Relaxed structures: Fm-3m KCl(100) on Fm-3m K2PtCl6(100)

5 cells of KCl(100) on 2 of K2PtCl6(100), with [031] along [001]; the film is strained by −2.1% and −2.1% in the plane and +0.7% along its normal. The learned potential PET-MAD placed the film on the substrate, for up to three pairs of terminations. DFT then relaxed up to 6 Å on each side of the interface, with the rest of the substrate held and the rest of the film rigid, and the same atoms of each slab alone.

The interface (78 Cl, 46 K and 8 Pt atoms), relaxed in r2SCAN+rVV10:
132
Lattice="6.8319 6.8319 0 -6.8319 6.8319 0 0 0 51.2" pbc="T T F"
Cl 3.388 3.41 6.785
Cl 3.388 10.242 6.785
K -3.474 6.827 7.245
K 3.358 6.827 7.245
Cl -1.757 1.769 9.149
Cl -1.757 8.601 9.149
Pt -3.415 10.243 9.137
Pt 3.417 10.243 9.137
Cl 1.751 5.043 9.188
Cl -1.768 5.064 9.15
Cl 5.064 5.064 9.15
Cl -5.067 8.595 9.198
Cl 1.765 8.595 9.198
Cl 1.751 11.875 9.188
Cl -3.391 3.414 11.463
Cl -3.391 10.245 11.463
K 0.003 3.412 11.568
K -3.413 6.827 11.646
K 3.419 6.827 11.646
K 0.003 10.244 11.568
Cl -0.006 6.83 11.693
Cl 6.826 6.83 11.693
Pt 0 0 14.025
Cl -1.645 1.645 14.025
Cl 1.645 1.645 14.025
Cl -5.187 5.187 14.025
Cl -1.645 5.187 14.025
Cl 1.645 5.187 14.025
Cl 5.187 5.187 14.025
Pt 0 6.832 14.025
Cl -1.645 8.477 14.025
Cl 1.645 8.477 14.025
Cl 0 0 16.352
K 0 3.416 16.441
K -3.416 6.832 16.441
Cl 0 6.832 16.352
K 3.416 6.832 16.441
K 0 10.248 16.441
Cl -3.416 3.416 16.529
Cl 3.416 3.416 16.529
Cl -1.771 1.771 18.856
Cl 1.771 1.771 18.856
Pt -3.416 3.416 18.856
Pt 3.416 3.416 18.856
Cl -5.061 5.061 18.856
Cl -1.771 5.061 18.856
Cl 1.771 5.061 18.856
Cl 5.061 5.061 18.856
Cl -1.771 8.602 18.856
Cl 1.771 8.602 18.856
Cl -3.421 3.422 21.182
K 0.005 3.433 21.245
Cl 3.404 3.42 21.182
K 0 10.234 21.24
Cl -6.803 6.842 21.331
K -3.392 6.824 21.311
K 3.386 6.844 21.305
Cl 0.027 6.812 21.447
Cl -1.653 1.66 23.597
Cl 5.156 5.214 23.588
Pt 6.821 6.841 23.645
Cl -5.178 8.47 23.643
Cl -1.644 5.186 23.746
Cl -1.672 8.485 23.684
Cl 1.632 12.023 23.653
Cl 1.652 5.218 23.798
Pt -0.013 6.851 23.775
Cl 1.618 8.514 23.75
K 0.015 3.3 25.64
K -0.111 10.373 25.638
Cl 6.77 6.839 25.984
Cl -0.065 6.896 26.111
K -4.902 6.258 28.538
K 4.678 7.486 28.515
Cl 3.3 10.289 28.596
Cl 0.505 2.268 28.652
Cl -0.729 11.48 28.653
K 3.306 3.461 28.846
K -0.866 4.994 28.849
Cl 1.996 6.109 28.933
Cl -2.217 7.643 28.921
K 0.64 8.759 28.877
K 0.554 2.108 31.833
Cl -4.923 6.2 31.787
Cl 4.677 7.565 31.782
K 3.294 10.298 31.799
K -0.803 11.658 31.833
Cl 3.293 3.465 31.931
Cl -0.811 4.842 31.918
K -2.194 7.567 31.949
Cl 0.565 8.925 31.93
K 1.948 6.196 31.953
Cl 0.558 2.1 35.014
K 3.291 3.466 35.014
K -0.808 4.832 35.014
K -4.907 6.199 35.014
Cl 1.925 6.199 35.014
Cl -2.174 7.565 35.014
K 4.658 7.565 35.014
K 0.559 8.932 35.014
Cl 3.291 10.298 35.014
Cl -0.808 11.664 35.014
K 0.558 2.1 38.154
Cl 3.291 3.466 38.154
Cl -0.808 4.832 38.154
Cl -4.907 6.199 38.154
K 1.925 6.199 38.154
K -2.174 7.565 38.154
Cl 4.658 7.565 38.154
Cl 0.559 8.932 38.154
K 3.291 10.298 38.154
K -0.808 11.664 38.154
Cl 0.563 2.107 41.291
K 3.298 3.473 41.29
K -0.801 4.84 41.29
K -4.9 6.206 41.29
Cl 1.93 6.206 41.291
Cl -2.169 7.572 41.291
K 4.665 7.572 41.29
K 0.565 8.939 41.29
Cl 3.296 10.305 41.291
Cl -0.803 11.671 41.291
K 0.558 2.106 44.4
Cl 3.291 3.474 44.424
Cl -0.808 4.84 44.424
Cl -4.907 6.206 44.424
K 1.925 6.205 44.4
K -2.174 7.572 44.4
Cl 4.657 7.573 44.424
Cl 0.558 8.939 44.424
K 3.291 10.304 44.4
K -0.808 11.671 44.4

The strained slab of Fm-3m KCl(100) alone (30 Cl and 30 K atoms), relaxed in r2SCAN+rVV10:
60
Lattice="6.8319 6.8319 0 -6.8319 6.8319 0 0 0 28.8" pbc="T T F"
Cl 0.548 2.114 6.562
K 3.28 3.477 6.589
K -0.82 4.848 6.59
K -4.92 6.208 6.59
Cl 1.912 6.211 6.564
Cl -2.186 7.579 6.57
K 4.651 7.582 6.581
K 0.548 8.944 6.591
Cl 3.278 10.311 6.563
Cl -0.821 11.676 6.563
K 0.552 2.106 9.691
Cl 3.282 3.473 9.699
Cl -0.817 4.84 9.693
Cl -4.918 6.205 9.696
K 1.919 6.202 9.694
K -2.184 7.572 9.694
Cl 4.651 7.571 9.693
Cl 0.551 8.937 9.698
K 3.284 10.302 9.693
K -0.816 11.669 9.69
Cl 0.549 2.101 12.828
K 3.281 3.467 12.828
K -0.818 4.834 12.828
K -4.917 6.2 12.828
Cl 1.915 6.2 12.828
Cl -2.184 7.567 12.828
K 4.648 7.567 12.828
K 0.549 8.933 12.828
Cl 3.281 10.299 12.828
Cl -0.818 11.666 12.828
K 0.549 2.101 15.968
Cl 3.281 3.467 15.968
Cl -0.818 4.834 15.968
Cl -4.917 6.2 15.968
K 1.915 6.2 15.968
K -2.184 7.567 15.968
Cl 4.648 7.567 15.968
Cl 0.549 8.933 15.968
K 3.281 10.299 15.968
K -0.818 11.666 15.968
Cl 0.554 2.108 19.106
K 3.289 3.474 19.105
K -0.811 4.841 19.105
K -4.91 6.207 19.105
Cl 1.92 6.207 19.106
Cl -2.179 7.574 19.106
K 4.655 7.574 19.105
K 0.556 8.94 19.105
Cl 3.287 10.306 19.106
Cl -0.813 11.673 19.106
K 0.549 2.107 22.214
Cl 3.281 3.475 22.238
Cl -0.818 4.841 22.238
Cl -4.917 6.208 22.238
K 1.915 6.206 22.214
K -2.184 7.573 22.214
Cl 4.647 7.574 22.238
Cl 0.548 8.94 22.238
K 3.281 10.306 22.214
K -0.818 11.672 22.214
